Relaxed structures: Hf4BP3

Hydrostatic pressure was applied to Hf4BP3. The atoms and the lattice relaxed at each pressure.

Hf4BP3 (Pm-3m), relaxed in MS1 (VASP):
{"group": "Pm-3m", "cell": {"a": 5.124}, "sites": [["B", "1b", 0.5, 0.5, 0.5], ["Hf", "1a", 0, 0, 0], ["Hf", "3c", 0, 0.5, 0.5], ["P", "3d", 0, 0, 0.5]]}

Hf4BP3 (Pm-3m), at 1.5 GPa, relaxed in r2SCAN (VASP):
{"group": "Pm-3m", "cell": {"a": 5.116}, "sites": [["B", "1b", 0.5, 0.5, 0.5], ["Hf", "1a", 0, 0, 0], ["Hf", "3c", 0, 0.5, 0.5], ["P", "3d", 0, 0, 0.5]]}

Hf4BP3 (Pm-3m), at 1.5 GPa, relaxed in PBEsol (Quantum ESPRESSO):
{"group": "Pm-3m", "cell": {"a": 5.081}, "sites": [["B", "1b", 0.5, 0.5, 0.5], ["Hf", "1a", 0, 0, 0], ["Hf", "3c", 0, 0.5, 0.5], ["P", "3d", 0, 0, 0.5]]}

Hf4BP3 (Pm-3m), at 1.5 GPa, relaxed in MS1 (VASP):
{"group": "Pm-3m", "cell": {"a": 5.108}, "sites": [["B", "1b", 0.5, 0.5, 0.5], ["Hf", "1a", 0, 0, 0], ["Hf", "3c", 0, 0.5, 0.5], ["P", "3d", 0, 0, 0.5]]}

Hf4BP3 (Pm-3m), at 3 GPa, relaxed in r2SCAN (VASP):
{"group": "Pm-3m", "cell": {"a": 5.101}, "sites": [["B", "1b", 0.5, 0.5, 0.5], ["Hf", "1a", 0, 0, 0], ["Hf", "3c", 0, 0.5, 0.5], ["P", "3d", 0, 0, 0.5]]}

Hf4BP3 (Pm-3m), at 3 GPa, relaxed in PBEsol (Quantum ESPRESSO):
{"group": "Pm-3m", "cell": {"a": 5.066}, "sites": [["B", "1b", 0.5, 0.5, 0.5], ["Hf", "1a", 0, 0, 0], ["Hf", "3c", 0, 0.5, 0.5], ["P", "3d", 0, 0, 0.5]]}

Hf4BP3 (Pm-3m), at 3 GPa, relaxed in MS1 (VASP):
{"group": "Pm-3m", "cell": {"a": 5.092}, "sites": [["B", "1b", 0.5, 0.5, 0.5], ["Hf", "1a", 0, 0, 0], ["Hf", "3c", 0, 0.5, 0.5], ["P", "3d", 0, 0, 0.5]]}

Hf4BP3 (Pm-3m), at 4.5 GPa, relaxed in r2SCAN (VASP):
{"group": "Pm-3m", "cell": {"a": 5.087}, "sites": [["B", "1b", 0.5, 0.5, 0.5], ["Hf", "1a", 0, 0, 0], ["Hf", "3c", 0, 0.5, 0.5], ["P", "3d", 0, 0, 0.5]]}

Hf4BP3 (Pm-3m), at 4.5 GPa, relaxed in PBEsol (Quantum ESPRESSO):
{"group": "Pm-3m", "cell": {"a": 5.052}, "sites": [["B", "1b", 0.5, 0.5, 0.5], ["Hf", "1a", 0, 0, 0], ["Hf", "3c", 0, 0.5, 0.5], ["P", "3d", 0, 0, 0.5]]}

Hf4BP3 (Pm-3m), at 4.5 GPa, relaxed in MS1 (VASP):
{"group": "Pm-3m", "cell": {"a": 5.077}, "sites": [["B", "1b", 0.5, 0.5, 0.5], ["Hf", "1a", 0, 0, 0], ["Hf", "3c", 0, 0.5, 0.5], ["P", "3d", 0, 0, 0.5]]}

Hf4BP3 (Pm-3m), at 6 GPa, relaxed in r2SCAN (VASP):
{"group": "Pm-3m", "cell": {"a": 5.073}, "sites": [["B", "1b", 0.5, 0.5, 0.5], ["Hf", "1a", 0, 0, 0], ["Hf", "3c", 0, 0.5, 0.5], ["P", "3d", 0, 0, 0.5]]}

Hf4BP3 (Pm-3m), at 6 GPa, relaxed in PBEsol (Quantum ESPRESSO):
{"group": "Pm-3m", "cell": {"a": 5.038}, "sites": [["B", "1b", 0.5, 0.5, 0.5], ["Hf", "1a", 0, 0, 0], ["Hf", "3c", 0, 0.5, 0.5], ["P", "3d", 0, 0, 0.5]]}

Hf4BP3 (Pm-3m), at 6 GPa, relaxed in MS1 (VASP):
{"group": "Pm-3m", "cell": {"a": 5.063}, "sites": [["B", "1b", 0.5, 0.5, 0.5], ["Hf", "1a", 0, 0, 0], ["Hf", "3c", 0, 0.5, 0.5], ["P", "3d", 0, 0, 0.5]]}
